Relaxed structures from a DFT study of interstitial N in SiC (P63mc); 4H polytype, on the C site with 4 Si at 1.88 to 1.90 Å

They can include metastable forms, forms that only their symmetry keeps from distorting, and reference structures, such as a clean host or a free molecule. Many lattices were held, and may come from another functional. Learned potentials proposed many of the starting structures, and made any amorphous part.

A supercell with the defect (80 C, 1 N and 80 Si atoms, charge +1), relaxed in r2SCAN:
161
Lattice="-6.1558 10.6622 0 7.6948 -2.6655 -10.0772 -12.3116 -5.3311 0" pbc="T T T"
Si 0.019 -5.334 -10.075
Si -6.198 -0.055 -10.076
Si -3.078 -0.046 -10.071
Si 0.026 -0.03 -10.067
Si 3.081 0.011 -10.074
Si -7.706 2.656 -10.071
Si 1.547 2.665 -10.066
Si -0.01 5.34 -10.072
Si 3.069 5.328 -10.072
Si -4.776 2.474 -9.954
Si -1.382 2.5 -9.933
C -3.073 5.299 -8.256
C -6.154 -5.329 -8.192
C -3.076 -5.333 -8.192
C -7.698 -2.669 -8.19
C -4.617 -2.664 -8.193
C -1.533 -2.669 -8.192
C 1.543 -2.667 -8.19
C 4.62 -2.66 -8.193
C -9.238 -0.002 -8.184
C -6.172 -0.008 -8.189
C -3.073 -0.006 -8.19
C 0.011 -0.01 -8.177
C 3.079 0.001 -8.186
C -10.775 2.665 -8.191
C -7.702 2.661 -8.183
C 1.544 2.661 -8.176
C -6.151 5.327 -8.193
C -0.001 5.331 -8.189
C -4.646 2.626 -8.108
C -1.501 2.627 -8.091
Si -4.617 -6.22 -7.564
Si -6.159 -3.554 -7.566
Si -3.075 -3.555 -7.568
Si 0.003 -3.556 -7.558
Si -7.705 -0.898 -7.552
Si -4.623 -0.883 -7.573
Si -1.532 -0.897 -7.551
Si 4.618 -0.884 -7.558
Si -9.243 1.775 -7.553
Si -7.696 4.441 -7.56
Si -4.625 4.435 -7.565
Si -1.526 4.437 -7.558
Si 1.539 4.441 -7.55
Si -3.074 7.106 -7.572
Si 0 7.111 -7.558
Si 1.55 -0.895 -7.546
Si -6.196 1.754 -7.514
Si -3.075 1.751 -7.518
Si 0.04 1.751 -7.5
Si 3.084 1.774 -7.549
C -7.697 -6.22 -5.665
C -9.23 -3.554 -5.655
C -6.155 -3.548 -5.674
C -3.078 -3.545 -5.677
C -10.775 -0.889 -5.657
C -7.698 -0.889 -5.658
C -4.619 -0.852 -5.694
C -1.538 -0.886 -5.657
C 1.544 -0.891 -5.654
C -12.312 1.779 -5.664
C -9.239 1.779 -5.659
C -10.773 4.443 -5.67
C -7.695 4.447 -5.667
C -4.616 4.447 -5.671
C -1.542 4.447 -5.667
C -6.157 7.11 -5.665
C -3.078 7.1 -5.678
C -6.173 1.781 -5.64
C -3.077 1.782 -5.644
C 0.015 1.769 -5.626
Si -6.159 -5.333 -5.06
Si -4.617 -2.621 -5.11
Si -9.233 5.335 -5.061
Si -9.23 -5.33 -5.031
Si -10.762 -2.663 -5.022
Si -7.692 -2.666 -5.037
Si -1.539 -2.665 -5.041
Si -9.236 0.001 -5.035
Si -6.162 0.009 -5.039
Si -3.075 0.01 -5.039
Si 0.007 -0.007 -5.022
Si -10.775 2.667 -5.039
Si -7.706 2.674 -5.031
Si -4.621 2.671 -5.035
Si -1.532 2.67 -5.031
Si -6.158 5.336 -5.039
Si -3.08 5.331 -5.04
Si 0 5.334 -5.039
Si -4.616 7.994 -5.041
Si -1.54 7.994 -5.046
C -4.615 -2.562 -3.254
C -12.313 0.003 -3.151
C -6.16 0.028 -3.156
C -3.072 0.029 -3.157
C -13.853 2.667 -3.156
C -4.621 2.681 -3.15
C -12.301 5.338 -3.16
C -9.253 5.348 -3.159
C -3.084 5.335 -3.153
C -4.617 7.996 -3.152
C -9.223 -5.329 -3.141
C -10.765 -2.663 -3.139
C -7.688 -2.665 -3.143
C -9.232 0.001 -3.146
C 0.004 -0.001 -3.139
C -10.774 2.666 -3.145
C -7.705 2.683 -3.147
C -1.534 2.678 -3.148
C -6.169 5.34 -3.145
C -7.697 8 -3.146
Si -10.782 6.338 -2.737
Si -10.765 -4.442 -2.515
Si -7.678 -4.444 -2.512
Si -12.306 -1.772 -2.517
Si -9.227 -1.777 -2.513
Si -6.163 -1.74 -2.546
Si -3.065 -1.738 -2.547
Si -13.854 0.886 -2.523
Si -10.772 0.884 -2.519
Si -7.7 0.904 -2.523
Si -4.616 0.907 -2.523
Si -1.53 0.904 -2.521
Si -12.312 3.548 -2.527
Si -15.391 3.553 -2.521
Si -9.243 3.563 -2.523
Si -6.16 3.564 -2.518
Si -3.077 3.56 -2.519
Si -7.715 6.225 -2.512
Si -4.622 6.222 -2.519
Si -6.154 8.885 -2.515
N -10.78 6.769 -1.058
C -10.767 -4.447 -0.622
C -12.301 -1.777 -0.624
C -9.219 -1.791 -0.621
C -6.18 -1.703 -0.643
C -3.038 -1.69 -0.644
C -13.864 0.857 -0.628
C -10.769 0.864 -0.625
C -7.698 0.891 -0.628
C -4.614 0.91 -0.626
C -1.518 0.916 -0.628
C -15.397 3.545 -0.624
C -12.344 3.453 -0.628
C -9.217 3.484 -0.624
C -6.157 3.558 -0.62
C -3.078 3.553 -0.625
C -13.824 6.197 -0.606
C -7.721 6.21 -0.604
C -4.622 6.219 -0.623
C -6.161 8.88 -0.622
C -10.776 5.712 -0.256
Si -10.761 8.226 -0.056
Si -13.841 -2.652 -0.002
Si -10.766 -2.669 -0.001
Si -12.313 -0.011 -0.002
Si -9.227 -0.013 0
Si -6.164 0.045 0
Si 0.002 0.001 -0.001
Si -3.054 0.061 -0.001
Si -3.089 5.318 0
